Relaxed point defects in ZnY2O4 (Fd-3m)

Each is one defect in a periodic cell, named by the atoms that it adds and removes. Nearby atoms may have rearranged, and its site needn't be the most stable one. Unless it was free, the lattice is the bulk crystal's, which may come from another functional.

O in place of one Y atom (O49Y23Zn12, charge -5), loosely relaxed in r2SCAN:
84
Lattice="-9.2642 -4.6321 4.6321 -4.6321 4.6321 9.2642 -4.6321 9.2642 -4.6321" pbc="T T T"
Y -4.852 6.688 -2.583
Y -6.881 9.282 -2.356
O -7.08 6.99 -2.259
O -4.68 6.958 -0.142
O -6.753 9.188 -0.138
Y -2.347 2.35 -0.015
O -11.621 4.518 -0.024
Y -6.937 6.927 0.003
O -4.652 2.243 0.056
O -7.065 4.657 0.112
Y -9.411 4.591 0.177
O -9.149 6.81 0.175
Zn -7.944 10.474 0.952
Zn -8.263 1.178 1.186
Zn -12.63 5.744 1.278
O -9.329 9.219 1.408
O -11.984 1.934 1.912
O -2.509 2.14 2.11
O -9.412 -0.045 2.332
Y -4.645 2.352 2.28
O -13.929 4.516 2.288
O -4.633 4.619 2.311
Y -6.92 4.658 2.345
O -9.109 4.757 2.317
O -6.89 6.907 2.255
O -4.565 0.08 2.43
O -6.939 2.372 2.385
O -11.52 6.953 2.386
Y -11.39 9.328 2.518
Y -9.116 7.201 2.572
Zn -5.692 8.102 3.403
O -9.975 8.596 3.93
Zn -9.819 4.221 4.082
Zn -5.293 -0.69 4.202
O -9.379 -2.188 4.526
O -11.567 -0.045 4.492
O -4.617 2.436 4.494
Y -13.725 4.591 4.498
O -6.834 9.174 4.535
O -9.359 11.713 4.54
Y -9.308 0.078 4.59
O -6.747 4.527 4.593
Y -4.504 4.632 4.572
O -9.274 6.113 4.631
O -12.497 9.222 4.576
O -7.083 0.115 4.733
Y -6.863 2.295 4.683
O -9.122 2.43 4.781
O -11.585 4.76 4.793
O -13.735 6.812 4.751
Y -11.336 7.202 4.787
Zn -12.707 1.186 5.642
Zn -7.98 5.61 5.931
Zn -12.949 10.478 5.961
Y -7.211 9.079 6.697
O -9.174 0.112 6.816
O -13.794 4.662 6.842
O -4.623 4.69 6.83
O -16.164 6.99 6.817
O -6.981 2.33 6.92
Y -9.216 2.289 7.039
O -11.518 2.374 6.964
Y -11.563 4.663 6.98
O -6.917 6.842 6.99
Y -13.898 6.934 6.964
O -11.648 6.909 7.012
Y -16.258 9.286 7.024
O -9.368 9.177 7.072
O -9.317 4.523 7.158
O -14.041 9.192 7.152
Zn -5.833 3.576 8.073
Zn -10.5 8.103 8.211
Zn -9.706 -0.686 8.605
Y -16.485 6.686 9.046
O -14.046 6.957 9.22
O -11.477 0.077 9.337
O -13.849 2.245 9.252
Y -11.625 2.349 9.263
O -9.412 2.436 9.283
O -11.594 4.617 9.268
O -7.075 4.693 9.282
Y -9.329 4.627 9.403
O -11.795 2.14 11.395
Y -13.92 2.348 11.557

O in place of one Y atom (O49Y23Zn12, charge -2, atomic moments summing to 0.9 μB), loosely relaxed in r2SCAN:
84
Lattice="-9.2642 -4.6321 4.6321 -4.6321 4.6321 9.2642 -4.6321 9.2642 -4.6321" pbc="T T T"
Y -4.728 6.787 -2.489
O -6.97 7.024 -2.253
Y -6.895 9.293 -2.322
O -4.671 6.997 -0.091
O -6.815 9.207 -0.092
Y -2.321 2.35 0.011
O -11.597 4.568 -0.05
Y -6.932 6.928 0.003
O -4.586 2.247 0.077
O -7.079 4.67 0.087
O -9.191 6.905 0.121
Y -9.405 4.639 0.159
Zn -8.203 1.148 1.137
Zn -8.032 10.435 1.054
Zn -12.717 5.775 1.171
O -9.236 9.277 2.052
O -11.694 2.173 2.159
O -4.56 0.038 2.289
Y -4.639 2.302 2.315
O -2.355 2.282 2.282
O -13.931 4.579 2.334
Y -6.967 4.607 2.317
O -4.678 4.567 2.329
O -9.203 4.691 2.349
O -6.864 6.87 2.256
Y -11.403 9.277 2.311
O -9.336 -0.066 2.352
O -6.908 2.343 2.37
O -11.399 7.038 2.424
Y -9.032 7.176 2.531
Zn -10.452 3.423 3.418
Zn -5.686 8.124 3.448
Zn -5.75 -1.157 3.566
O -4.667 2.387 4.546
O -9.304 -2.262 4.588
O -11.523 -0.055 4.557
Y -9.283 0.021 4.603
Y -6.935 2.314 4.639
O -6.838 4.545 4.587
Y -13.805 4.616 4.554
Y -4.588 4.635 4.589
O -10.583 9.232 4.593
O -6.803 9.223 4.608
O -9.252 11.77 4.62
O -6.988 0.051 4.688
O -9.212 2.27 4.697
O -11.57 4.67 4.676
O -9.214 6.719 4.657
O -13.749 6.911 4.667
Y -11.372 6.938 4.674
O -11.97 9.33 4.699
Zn -12.761 1.136 5.69
Zn -8.052 5.683 5.826
Zn -12.994 10.624 6.06
O -13.785 4.704 6.849
O -4.583 4.704 6.847
Y -7.12 9.125 6.769
O -9.154 0.025 6.894
O -6.996 2.276 6.901
Y -11.557 4.607 6.935
O -11.598 6.886 6.922
O -16.117 7.01 6.885
Y -13.844 6.984 6.943
O -11.518 2.347 7.005
Y -9.249 2.256 6.985
O -9.294 4.515 7.043
O -6.874 6.9 7.021
Y -16.238 9.256 6.986
O -13.991 9.252 7.092
O -9.251 9.285 7.181
Zn -10.335 -1.16 8.118
Zn -5.79 3.526 8.088
Zn -10.46 8.123 8.161
Y -16.37 6.735 9.098
O -11.544 4.585 9.209
O -13.987 6.996 9.2
O -11.582 0.057 9.32
O -13.805 2.254 9.311
Y -11.581 2.325 9.279
O -9.332 2.379 9.262
Y -9.27 4.646 9.279
O -7.024 4.714 9.317
O -11.608 2.269 11.549
Y -13.887 2.326 11.579

O in place of one Y atom (O49Y23Zn12, charge -4, atomic moments summing to 0.9 μB), loosely relaxed in r2SCAN:
84
Lattice="-9.2642 -4.6321 4.6321 -4.6321 4.6321 9.2642 -4.6321 9.2642 -4.6321" pbc="T T T"
Y -4.851 6.685 -2.584
Y -6.872 9.291 -2.355
O -7.079 6.991 -2.264
O -4.686 6.96 -0.142
O -6.76 9.195 -0.128
Y -2.344 2.346 -0.023
O -11.606 4.532 -0.016
Y -6.941 6.929 -0.006
O -4.649 2.23 0.059
O -7.061 4.661 0.103
Y -9.396 4.586 0.18
O -9.159 6.827 0.196
Zn -7.947 10.475 0.951
Zn -8.247 1.181 1.186
Zn -12.615 5.746 1.289
O -9.316 9.192 1.505
O -11.983 1.92 1.917
O -2.496 2.147 2.113
O -9.411 -0.039 2.323
Y -4.633 2.327 2.281
O -13.917 4.533 2.299
O -4.633 4.6 2.322
Y -6.904 4.665 2.327
O -9.103 4.789 2.324
O -6.907 6.909 2.25
O -4.565 0.061 2.441
O -6.939 2.377 2.378
O -11.488 6.969 2.414
Y -11.446 9.321 2.439
Y -9.11 7.184 2.571
Zn -5.693 8.091 3.41
O -10.003 8.787 3.969
Zn -9.834 4.23 4.069
Zn -5.322 -0.722 4.185
O -9.376 -2.164 4.527
O -11.577 -0.041 4.494
O -4.633 2.413 4.507
Y -13.727 4.584 4.507
O -6.884 9.152 4.511
O -9.356 11.734 4.549
Y -9.333 0.091 4.567
O -6.754 4.537 4.582
Y -4.494 4.62 4.589
O -9.279 6.183 4.62
O -12.374 9.191 4.589
O -7.071 0.114 4.729
Y -6.888 2.315 4.666
O -13.71 6.835 4.743
O -9.142 2.438 4.763
O -11.58 4.779 4.806
Y -11.334 7.159 4.798
Zn -12.718 1.177 5.653
Zn -7.986 5.609 5.922
Zn -12.945 10.476 5.957
Y -7.217 9.061 6.688
O -9.166 0.111 6.837
O -13.801 4.663 6.843
O -4.616 4.691 6.834
O -16.168 6.991 6.822
O -6.995 2.313 6.907
Y -9.234 2.315 7.015
O -11.524 2.369 6.964
Y -11.577 4.653 7.008
O -6.919 6.836 6.984
Y -13.913 6.929 6.968
O -11.655 6.901 7.002
O -9.384 9.158 7.041
Y -16.257 9.288 7.03
O -14.026 9.196 7.137
O -9.323 4.534 7.152
Zn -5.837 3.57 8.067
Zn -10.493 8.089 8.212
Zn -9.727 -0.733 8.566
Y -16.492 6.686 9.049
O -14.048 6.958 9.218
O -11.459 0.058 9.335
O -13.842 2.235 9.253
Y -11.618 2.325 9.269
O -9.389 2.405 9.27
O -11.581 4.596 9.276
O -7.071 4.691 9.286
Y -9.315 4.617 9.41
O -11.791 2.143 11.403
Y -13.926 2.348 11.559

O in place of one Zn atom (O49Y24Zn11, charge +2), loosely relaxed in r2SCAN:
84
Lattice="-9.2642 -4.6321 4.6321 -4.6321 4.6321 9.2642 -4.6321 9.2642 -4.6321" pbc="T T T"
Y -4.603 6.865 -2.301
O -6.837 7.041 -2.287
O -11.418 4.399 -0.212
O -4.68 7.02 -0.074
O -6.898 9.185 -0.098
Y -2.501 2.364 -0.01
Y -6.97 6.892 -0.046
O -4.658 2.253 0.055
Y -9.299 4.608 0.07
O -6.995 4.66 0.055
O -9.213 6.894 0.052
Zn -8.086 1.153 1.141
O -13.206 5.852 1.077
Zn -8.095 10.436 1.172
O -13.932 5.061 1.855
O -11.63 2.275 2.242
O -6.932 6.914 2.238
O -4.614 0.023 2.259
Y -2.459 -0.014 2.322
Y -4.715 2.277 2.338
O -2.412 2.251 2.257
O -9.204 4.7 2.316
Y -6.942 4.655 2.332
Y -9.201 6.994 2.329
Y -11.532 9.309 2.339
O -9.294 -0.125 2.415
O -6.938 2.367 2.388
O -4.676 4.553 2.359
O -9.258 9.266 2.397
O -11.359 7.158 2.474
Zn -10.458 3.504 3.442
Zn -5.85 -1.209 3.535
Zn -5.809 8.083 3.502
O -11.512 -0.059 4.584
Y -9.265 0.064 4.644
O -4.697 2.335 4.585
O -6.873 4.593 4.59
Y -4.593 4.578 4.625
O -11.708 4.654 4.65
Y -11.593 6.926 4.6
O -9.283 6.98 4.624
O -11.532 9.225 4.622
O -7.024 0.048 4.695
O -9.239 2.233 4.707
Y -6.972 2.35 4.667
O -13.86 6.85 4.661
Y -9.282 9.225 4.674
O -6.993 9.243 4.689
O -9.228 11.54 4.714
Y -13.977 4.611 4.827
O -9.34 -2.572 4.896
Zn -12.735 1.151 5.829
Zn -8.106 5.771 5.775
Zn -12.741 10.386 5.782
O -9.206 0.011 6.89
O -7.012 2.31 6.925
Y -11.535 4.623 6.925
O -13.831 4.68 6.943
O -4.568 4.659 6.913
O -11.594 6.888 6.898
O -16.111 6.957 6.921
Y -16.162 9.247 6.903
O -9.184 9.341 6.937
Y -9.275 2.28 6.998
O -11.544 2.358 7.005
O -9.303 4.557 6.991
Y -13.825 6.993 6.982
O -6.891 6.998 7.043
O -13.89 9.228 7.009
Zn -10.436 -1.17 8.103
Zn -5.806 3.477 8.112
Zn -10.494 8.096 8.125
O -9.325 2.35 9.244
O -11.537 4.571 9.2
Y -9.293 4.6 9.246
Y -16.226 6.878 9.173
O -13.923 6.947 9.231
O -11.612 0.048 9.266
Y -11.597 2.327 9.274
O -7.021 4.711 9.32
O -13.862 2.235 9.352
Y -13.931 2.254 11.525
O -11.679 2.255 11.556
Y -16.151 4.644 11.556

O in place of one Zn atom (O49Y24Zn11, charge -2), loosely relaxed in r2SCAN:
84
Lattice="-9.2642 -4.6321 4.6321 -4.6321 4.6321 9.2642 -4.6321 9.2642 -4.6321" pbc="T T T"
Y -4.735 6.86 -2.327
O -7.001 6.965 -2.275
O -11.304 4.39 -0.253
Y -9.192 4.534 -0.057
O -4.651 2.239 0.041
Y -2.373 2.353 -0.034
O -6.927 4.699 0.009
O -9.257 6.853 0.038
O -4.731 6.926 -0.017
Y -7.016 7.005 -0.003
O -6.934 9.234 -0.027
Zn -8.127 1.15 1.136
Zn -8.109 10.397 1.155
O -2.389 2.281 2.247
O -9.115 4.582 2.218
Y -11.537 0.05 2.341
O -9.291 -0.013 2.337
O -4.627 0.019 2.279
Y -2.31 0.017 2.318
O -11.682 2.271 2.255
Y -4.664 2.28 2.312
O -6.903 2.389 2.329
Y -6.883 4.686 2.273
Y -9.39 6.848 2.286
O -7.071 6.914 2.257
O -11.581 7.395 2.317
O -4.648 4.553 2.364
O -9.284 9.209 2.365
O -14.149 4.326 2.526
O -11.464 5.968 2.635
Zn -10.465 3.523 3.425
Zn -5.834 -1.168 3.495
Zn -5.808 8.088 3.46
O -9.535 -2.109 4.368
O -6.889 4.623 4.55
O -11.557 -0.001 4.594
O -9.255 2.285 4.636
Y -7.025 2.382 4.562
O -4.734 2.353 4.565
Y -13.843 4.559 4.602
Y -4.612 4.587 4.624
O -13.866 6.869 4.643
Y -11.628 6.978 4.6
O -9.338 6.953 4.563
Y -9.19 9.168 4.621
O -11.486 9.265 4.605
Y -9.225 -0.046 4.656
O -6.977 0.123 4.691
O -6.966 9.279 4.693
O -9.248 11.477 4.658
O -11.612 4.588 4.786
Zn -12.753 1.165 5.765
Zn -8.124 5.807 5.781
Zn -12.744 10.399 5.78
O -9.192 0.114 6.909
Y -9.338 2.352 6.876
O -7.03 2.427 6.864
O -13.884 4.65 6.911
O -4.581 4.684 6.882
Y -13.986 6.902 6.891
O -11.681 6.913 6.875
O -16.218 6.971 6.944
O -6.961 7.01 6.936
O -13.911 9.178 6.91
O -9.193 9.224 6.887
Y -6.865 0.253 7.002
O -11.563 2.38 6.999
O -9.339 4.612 7.007
Y -11.615 4.68 6.986
Zn -10.401 -1.156 8.057
Zn -5.764 3.538 8.133
Zn -10.429 8.086 8.089
O -13.86 2.237 9.248
Y -11.597 2.303 9.242
O -9.335 2.356 9.162
O -11.527 4.56 9.238
O -13.92 6.911 9.168
Y -16.249 6.956 9.249
O -11.615 0.029 9.261
Y -9.26 4.594 9.273
O -7.011 4.694 9.305
Y -13.943 2.323 11.533
O -11.649 2.28 11.508
Y -11.556 0.023 11.573

O in place of one Zn atom (O49Y24Zn11, charge -4), loosely relaxed in r2SCAN:
84
Lattice="-9.2642 -4.6321 4.6321 -4.6321 4.6321 9.2642 -4.6321 9.2642 -4.6321" pbc="T T T"
Y -4.451 7.266 -2.572
O -6.865 6.989 -2.383
Y -6.968 6.901 -0.249
Y -2.596 2.593 -0.056
O -7.048 9.168 -0.065
O -7.072 4.673 0.012
O -4.73 6.999 0.021
Y -9.396 4.605 0.132
O -9.226 6.871 0.054
O -4.845 2.362 0.169
Zn -8.086 10.38 1.143
Zn -8.101 1.181 1.182
Y -2.04 0.071 1.998
O -11.44 2.36 2.194
Y -6.862 4.638 2.232
O -6.858 6.886 2.193
O -4.618 -0.003 2.307
O -2.364 2.368 2.26
O -4.632 4.544 2.348
O -9.149 4.715 2.326
Y -9.099 7.061 2.312
O -9.255 0.012 2.399
Y -11.496 0.212 2.395
O -6.876 2.373 2.425
O -11.243 7.265 2.424
O -9.179 9.267 2.449
Y -11.405 9.4 2.427
Y -4.583 2.198 2.45
O -13.969 4.626 2.835
Zn -5.78 -1.173 3.522
Zn -10.41 3.511 3.499
Zn -5.739 8.013 3.498
O -9.689 -2.037 4.4
Y -11.626 6.769 4.414
O -11.501 0.2 4.634
Y -6.993 2.395 4.65
O -4.706 2.382 4.646
O -6.854 4.625 4.551
Y -4.582 4.643 4.58
O -9.301 6.791 4.562
Y -9.191 -0.031 4.719
O -6.938 0.12 4.746
O -9.209 2.318 4.734
O -11.667 4.588 4.749
O -13.834 6.939 4.705
O -11.504 9.165 4.662
O -8.794 10.98 4.737
O -6.873 9.017 4.788
Y -14.141 4.597 4.875
Y -9.261 8.981 4.959
O -9.926 13.17 5.165
Zn -12.776 1.265 5.769
Zn -8.112 5.776 5.823
Zn -12.685 10.448 5.779
O -4.595 4.723 6.805
O -16.047 6.944 6.8
O -11.531 6.927 6.805
O -6.984 2.423 6.936
Y -13.708 7.169 6.901
O -9.119 0.099 6.969
Y -9.28 2.344 6.996
O -9.363 4.592 7.024
Y -11.615 4.656 6.97
O -7.021 7.08 6.952
Y -16.256 9.23 6.98
O -13.929 9.34 7.002
O -11.535 2.398 7.072
O -13.852 4.801 7.1
O -9.145 9.319 7.105
Zn -10.387 -1.163 8.087
Zn -5.822 3.598 8.069
Zn -10.462 8.169 8.142
Y -16.024 6.579 8.986
O -16.025 8.77 9.004
O -9.317 2.408 9.241
O -11.638 4.571 9.25
O -7.385 5.114 9.217
O -13.759 6.988 9.185
O -11.586 0.055 9.288
O -13.803 2.234 9.29
Y -11.567 2.32 9.349
Y -9.404 4.71 9.334
Y -14.027 2.324 11.583
O -11.686 2.262 11.598

O in place of one Zn atom (O49Y24Zn11, charge +1, atomic moments summing to 0.9 μB), loosely relaxed in r2SCAN:
84
Lattice="-9.2642 -4.6321 4.6321 -4.6321 4.6321 9.2642 -4.6321 9.2642 -4.6321" pbc="T T T"
Y -4.608 6.872 -2.313
O -6.837 7.044 -2.283
O -11.375 4.374 -0.24
O -4.674 7.032 -0.087
O -6.891 9.189 -0.098
Y -2.516 2.361 -0.006
Y -6.954 6.899 -0.036
O -4.67 2.245 0.065
Y -9.293 4.605 0.056
O -6.973 4.662 0.054
O -9.198 6.891 0.054
Zn -8.097 1.155 1.145
O -13.263 5.868 1.067
Zn -8.101 10.441 1.176
O -13.992 5.053 1.865
O -11.631 2.279 2.245
O -6.92 6.908 2.244
Y -11.517 0.017 2.293
O -4.634 0.021 2.269
Y -2.47 -0.012 2.324
O -2.427 2.25 2.259
Y -4.712 2.283 2.339
Y -6.939 4.65 2.331
O -9.199 4.691 2.309
Y -9.212 6.987 2.334
Y -11.531 9.299 2.339
O -9.299 -0.136 2.432
O -6.944 2.363 2.39
O -4.669 4.563 2.356
O -9.245 9.271 2.387
O -11.322 7.187 2.516
Zn -10.454 3.507 3.434
Zn -5.814 8.079 3.499
Zn -5.852 -1.223 3.551
O -11.518 -0.063 4.583
O -4.709 2.336 4.584
O -6.876 4.587 4.594
Y -4.592 4.578 4.63
O -11.696 4.654 4.648
Y -11.577 6.934 4.602
O -9.269 6.982 4.631
O -11.518 9.239 4.627
Y -9.27 0.049 4.662
O -7.03 0.042 4.695
O -9.239 2.224 4.708
Y -6.981 2.338 4.667
O -13.851 6.856 4.672
Y -9.267 9.229 4.657
O -6.981 9.245 4.693
O -9.217 11.53 4.712
Y -13.964 4.622 4.799
O -9.399 -2.534 4.855
Zn -12.734 1.156 5.814
Zn -8.111 5.779 5.775
Zn -12.736 10.388 5.768
O -9.204 0.014 6.896
O -7.009 2.316 6.925
Y -11.544 4.627 6.923
O -13.837 4.678 6.924
O -4.568 4.654 6.91
O -16.109 6.948 6.917
O -11.587 6.89 6.914
Y -16.155 9.242 6.915
O -9.18 9.349 6.927
Y -9.266 2.272 6.99
O -11.545 2.356 7.004
O -9.307 4.556 6.994
Y -13.824 6.999 6.978
O -6.891 7.001 7.048
O -13.874 9.234 6.989
Zn -10.43 -1.18 8.097
Zn -5.803 3.475 8.122
Zn -10.481 8.096 8.129
O -9.336 2.354 9.237
O -11.552 4.567 9.203
Y -16.212 6.894 9.178
O -13.908 6.938 9.229
O -11.609 0.039 9.261
Y -11.605 2.315 9.277
Y -9.299 4.6 9.257
O -7.042 4.71 9.323
O -13.862 2.229 9.36
Y -13.931 2.247 11.541
O -11.675 2.256 11.562

O in place of one Zn atom (O49Y24Zn11, charge -1, atomic moments summing to 0.9 μB), loosely relaxed in r2SCAN:
84
Lattice="-9.2642 -4.6321 4.6321 -4.6321 4.6321 9.2642 -4.6321 9.2642 -4.6321" pbc="T T T"
Y -4.762 6.824 -2.318
O -7.016 6.948 -2.245
O -11.274 4.431 -0.234
Y -2.351 2.302 -0.062
Y -9.142 4.556 -0.109
O -4.637 2.25 0.048
O -6.897 4.725 0.03
O -9.25 6.869 0.045
Y -6.985 7.036 0.04
O -4.712 6.951 -0.016
O -6.91 9.259 -0.035
Zn -8.117 1.154 1.134
Zn -8.108 10.409 1.138
O -2.363 2.266 2.237
O -9.134 4.589 2.2
O -4.642 0.047 2.275
Y -2.34 -0.012 2.307
O -11.69 2.28 2.298
Y -4.614 2.321 2.314
O -6.886 2.381 2.316
Y -6.903 4.667 2.284
Y -9.362 6.838 2.283
O -7.098 6.91 2.283
O -11.723 7.248 2.31
O -9.309 9.169 2.341
Y -11.549 0.042 2.352
O -9.295 0.013 2.354
O -4.662 4.574 2.385
O -11.571 5.914 2.424
O -14.164 4.303 2.486
Zn -10.42 3.48 3.428
Zn -5.827 -1.171 3.476
Zn -5.793 8.094 3.462
O -9.515 -2.108 4.36
Y -7.003 2.32 4.531
Y -13.825 4.603 4.535
O -9.357 6.969 4.541
O -11.575 -0.027 4.6
O -9.25 2.292 4.638
O -4.725 2.347 4.572
O -6.915 4.584 4.56
O -13.824 6.893 4.648
Y -9.13 9.206 4.577
O -11.466 9.265 4.594
Y -9.27 -0.046 4.685
O -6.995 0.064 4.728
Y -4.65 4.595 4.66
O -11.583 4.735 4.718
O -6.933 9.308 4.689
O -9.239 11.486 4.658
Y -11.584 7.061 4.817
Zn -12.765 1.15 5.776
Zn -8.102 5.783 5.788
Zn -12.784 10.432 5.788
O -9.183 0.12 6.934
Y -9.298 2.39 6.881
O -7.005 2.39 6.851
O -13.883 4.633 6.865
O -4.586 4.708 6.9
Y -14.047 6.859 6.909
O -6.94 7.01 6.917
O -13.921 9.151 6.889
O -9.2 9.199 6.856
Y -6.882 0.25 7.011
O -11.539 2.385 6.965
Y -11.641 4.641 6.986
O -9.356 4.629 7
O -11.698 6.906 6.955
O -16.247 6.97 6.984
Zn -10.409 -1.16 8.064
Zn -5.753 3.546 8.134
Zn -10.403 8.108 8.133
O -13.852 2.242 9.235
Y -11.578 2.256 9.213
O -9.322 2.36 9.167
O -11.555 4.54 9.212
O -13.923 6.924 9.172
O -11.64 0.013 9.273
Y -9.303 4.615 9.283
O -7.037 4.667 9.295
Y -16.229 7.007 9.318
O -11.626 2.28 11.486
Y -13.905 2.372 11.519
Y -11.573 0.018 11.584

O in place of one Zn atom (O49Y24Zn11, charge -3, atomic moments summing to 0.9 μB), loosely relaxed in r2SCAN:
84
Lattice="-9.2642 -4.6321 4.6321 -4.6321 4.6321 9.2642 -4.6321 9.2642 -4.6321" pbc="T T T"
Y -4.459 7.16 -2.399
O -6.885 6.963 -2.315
O -11.396 4.203 -0.241
Y -6.958 6.899 -0.163
O -7.053 9.18 -0.07
Y -2.481 2.537 0.001
O -7.049 4.664 0.03
O -4.704 7.008 0.008
O -4.742 2.332 0.141
Y -9.378 4.63 0.107
O -9.219 6.891 0.062
Zn -8.092 1.187 1.174
Zn -8.096 10.404 1.165
Y -2.16 -0.031 2.084
O -11.47 2.332 2.234
O -6.874 6.898 2.208
O -4.578 0 2.269
O -2.364 2.292 2.273
O -4.64 4.544 2.329
Y -6.889 4.641 2.258
O -9.165 4.729 2.32
Y -9.129 7.068 2.322
O -9.25 0.017 2.38
Y -11.496 0.153 2.406
Y -4.601 2.215 2.427
O -6.874 2.377 2.405
Y -11.416 9.421 2.44
O -11.259 7.288 2.451
O -9.188 9.289 2.481
O -14.062 4.575 2.765
Zn -5.769 -1.166 3.515
Zn -10.409 3.52 3.497
Zn -5.747 8.05 3.499
O -9.605 -2.061 4.388
Y -11.623 6.81 4.452
O -11.487 0.141 4.643
Y -6.983 2.402 4.643
O -4.699 2.4 4.635
O -6.854 4.636 4.557
Y -4.574 4.665 4.554
O -9.305 6.828 4.583
Y -9.153 -0.037 4.691
O -6.912 0.128 4.739
O -9.209 2.307 4.705
O -11.693 4.613 4.723
O -13.845 6.935 4.707
O -11.507 9.189 4.675
Y -14.129 4.639 4.837
O -6.912 9.075 4.784
O -8.868 11.071 4.815
Y -9.262 9.02 4.938
O -9.893 12.885 5.04
Zn -12.76 1.239 5.771
Zn -8.108 5.793 5.813
Zn -12.696 10.446 5.796
O -4.614 4.752 6.791
O -11.545 6.926 6.834
O -9.128 0.084 6.95
O -7.032 2.434 6.899
O -16.066 6.949 6.855
Y -13.737 7.148 6.929
Y -9.311 2.322 6.959
O -9.356 4.589 7.001
Y -11.624 4.65 6.954
O -6.995 7.065 6.97
Y -16.258 9.23 6.981
O -13.939 9.33 7.002
O -11.549 2.394 7.056
O -13.857 4.788 7.068
O -9.147 9.327 7.106
Zn -5.991 3.784 7.938
Zn -10.385 -1.172 8.084
Zn -10.439 8.149 8.156
Y -16.058 6.663 9.073
O -9.297 2.42 9.218
O -11.583 4.587 9.238
O -7.23 4.987 9.188
O -13.793 6.991 9.201
O -11.584 0.057 9.284
O -13.792 2.261 9.273
Y -11.539 2.33 9.342
Y -9.353 4.721 9.269
O -11.664 2.269 11.582
Y -13.989 2.355 11.553

Y in place of one O atom (O47Y25Zn12, charge +1), loosely relaxed in r2SCAN:
84
Lattice="-9.2642 -4.6321 4.6321 -4.6321 4.6321 9.2642 -4.6321 9.2642 -4.6321" pbc="T T T"
Y -4.893 6.674 -2.409
O -7.05 7.02 -2.261
Y -6.882 9.294 -2.325
O -4.759 6.902 -0.065
O -6.89 9.194 -0.066
Y -2.314 2.418 0.041
O -11.406 4.283 -0.012
Y -9.172 4.504 -0.043
O -9.303 6.847 0.02
Y -7.04 6.952 -0.022
O -4.57 2.277 0.058
O -6.972 4.663 0.067
Zn -8.112 1.184 1.12
Zn -8.082 10.44 1.075
Zn -12.71 6.885 1.309
O -11.901 2.158 1.989
Y -11.689 4.27 2.202
O -9.342 0.034 2.324
O -4.544 0.072 2.269
Y -4.639 2.321 2.311
O -2.346 2.291 2.284
O -9.377 4.725 2.31
Y -6.905 4.676 2.324
O -7.016 6.927 2.263
Y -9.253 7.04 2.253
O -9.206 9.293 2.273
O -6.911 2.4 2.382
O -4.688 4.606 2.39
Y -11.481 9.403 2.39
O -13.906 4.285 2.484
Zn -5.774 -1.133 3.46
Zn -5.764 8.038 3.465
Zn -9.554 4.328 4.359
O -9.363 -2.004 4.544
O -11.558 0.056 4.544
O -11.593 4.721 4.521
Y -9.311 0.237 4.554
O -4.635 2.4 4.567
O -6.913 4.594 4.58
O -9.302 6.641 4.598
O -13.889 6.846 4.601
Y -11.655 7.041 4.629
Y -9.307 9.029 4.595
O -7.041 9.108 4.628
O -9.307 11.368 4.592
O -6.999 0.064 4.716
Y -6.855 2.328 4.67
Y -13.949 4.507 4.721
Y -4.593 4.654 4.663
O -11.625 9.291 4.676
O -9.104 2.46 4.796
Zn -12.771 1.187 5.784
Zn -12.819 10.44 5.808
Zn -7.964 5.842 5.923
O -16.149 7.023 6.839
O -9.162 0.033 6.872
O -6.961 2.335 6.946
O -13.825 4.662 6.922
O -4.56 4.733 6.938
Y -13.906 6.95 6.862
O -11.629 6.925 6.872
O -9.259 9.108 6.857
Y -6.991 9.247 6.891
Y -9.247 2.288 7.045
O -11.522 2.396 6.996
O -9.314 4.574 6.962
Y -11.568 4.675 6.974
O -6.857 7.005 7.047
O -13.95 9.196 7.012
Y -16.205 9.298 7.009
Zn -10.448 -1.145 8.134
Zn -5.756 3.494 8.141
Zn -10.43 8.038 8.128
Y -16.315 6.675 8.993
O -13.962 6.902 9.139
O -11.496 4.62 9.198
O -11.604 0.084 9.344
O -13.84 2.276 9.335
Y -11.594 2.352 9.282
O -9.333 2.399 9.258
Y -9.213 4.654 9.272
O -6.949 4.751 9.325
O -11.618 2.293 11.56
Y -13.869 2.381 11.598
